Relaxed structures: Ta4WSe10

Sheets with different numbers of layers were taken from layered Ta4WSe10, stacked as in the bulk. Each sheet stands free in vacuum, and its atoms and in-plane lattice relaxed.

Ta4WSe10 (Cm), relaxed in rVV10:
{"group": "Cm", "cell": {"a": 19.105, "b": 3.465, "c": 10.313, "beta": 98.28}, "sites": [["Se", "2a", 0.0006, 0, 0.2551], ["Se", "2a", 0.0577, 0, 0.6196], ["Se", "2a", 0.1023, 0.5, 0.058], ["Se", "2a", 0.162, 0.5, 0.4217], ["Se", "2a", 0.1988, 0, 0.8669], ["Se", "2a", 0.2594, 0, 0.2161], ["Se", "2a", 0.2976, 0.5, 0.6594], ["Se", "2a", 0.3635, 0.5, 0.0159], ["Se", "2a", 0.4013, 0, 0.464], ["Se", "2a", 0.4618, 0, 0.8122], ["Ta", "2a", 0.0008, 0, 0.998], ["Ta", "2a", 0.1921, 0, 0.6161], ["Ta", "2a", 0.2989, 0.5, 0.4034], ["Ta", "2a", 0.396, 0, 0.2085], ["W", "2a", 0.0975, 0.5, 0.8045]]}

A sheet of Ta4WSe10 (Cm), 1 layer, relaxed in r2SCAN+D3(BJ):
15
Lattice="14.9317 -0.002 0 -0.392 3.401 0 0 0 16.4489" pbc="T T F"
Se 3.773 0.435 6.529
Se 9.725 1.121 6.52
Se 0.763 1.811 6.542
Se 6.575 2.481 6.606
Se 12.55 3.17 6.597
Ta 0.047 0.005 8.22
Ta 5.642 0.65 8.22
Ta 11.648 1.343 8.22
W 2.68 2.032 8.22
Ta 8.611 2.716 8.22
Se 6.575 2.481 9.834
Se 12.55 3.17 9.842
Se 3.773 0.435 9.91
Se 9.725 1.121 9.92
Se 0.763 1.811 9.898

A sheet of Ta4WSe10 (Cm), 1 layer, relaxed in rVV10:
15
Lattice="15.1284 -0.0006 0 -0.3969 3.443 0 0 0 16.4489" pbc="T T F"
Se 3.826 0.441 6.497
Se 9.859 1.136 6.494
Se 0.77 1.833 6.512
Se 6.66 2.512 6.572
Se 12.71 3.209 6.559
Ta 0.033 0.004 8.22
Ta 5.724 0.66 8.22
Ta 11.821 1.362 8.22
W 2.719 2.058 8.22
Ta 8.715 2.749 8.22
Se 3.826 0.441 9.942
Se 9.859 1.136 9.946
Se 0.77 1.833 9.927
Se 6.66 2.512 9.867
Se 12.71 3.209 9.881

A sheet of Ta4WSe10 (Cm), 2 layers, relaxed in r2SCAN+D3(BJ):
30
Lattice="14.918 -0.0017 0 -0.3916 3.3973 0 0 0 22.9359" pbc="T T F"
Se 9.717 1.12 6.526
Se 3.767 0.434 6.552
Se 0.762 1.809 6.562
Se 6.563 2.478 6.621
Se 12.54 3.167 6.604
Ta 0.04 0.005 8.242
Ta 5.635 0.65 8.243
Ta 11.639 1.342 8.231
W 2.677 2.03 8.246
Ta 8.602 2.713 8.231
Se 6.573 2.479 9.849
Se 3.773 0.435 9.932
Se 9.715 1.12 9.923
Se 0.754 1.808 9.916
Se 12.53 3.166 9.856
Se 1.861 0.215 13.008
Se 7.821 0.901 13.005
Se 10.45 2.926 12.993
Se 13.644 1.573 13.078
Se 4.677 2.26 13.073
Ta 3.783 0.436 14.7
W 9.742 1.123 14.676
Ta 0.753 1.808 14.703
Ta 6.72 2.496 14.683
Ta 12.315 3.141 14.684
Se 13.629 1.571 16.308
Se 4.692 2.262 16.318
Se 1.865 0.215 16.407
Se 7.831 0.903 16.361
Se 10.441 2.925 16.369

A sheet of Ta4WSe10 (Cm), 2 layers, relaxed in rVV10:
30
Lattice="15.13 -0.0002 0 -0.3968 3.4425 0 0 0 22.9359" pbc="T T F"
Se 3.823 0.441 6.502
Se 9.859 1.136 6.478
Se 0.771 1.833 6.511
Se 12.714 3.21 6.545
Se 6.654 2.511 6.565
Ta 0.029 0.003 8.221
Ta 5.726 0.66 8.223
Ta 11.821 1.363 8.208
W 2.717 2.057 8.227
Ta 8.714 2.749 8.209
Se 3.83 0.442 9.944
Se 9.857 1.136 9.928
Se 0.761 1.832 9.927
Se 6.665 2.512 9.863
Se 12.702 3.208 9.872
Se 1.893 0.218 13.003
Se 7.928 0.914 12.995
Se 10.603 2.966 12.981
Se 13.836 1.595 13.064
Se 4.738 2.29 13.054
Ta 3.856 0.444 14.722
W 9.884 1.139 14.695
Ta 0.754 1.831 14.726
Ta 6.8 2.528 14.704
Ta 12.5 3.185 14.704
Se 7.94 0.915 16.411
Se 13.82 1.593 16.362
Se 4.754 2.292 16.378
Se 10.592 2.965 16.42
Se 1.898 0.219 16.455
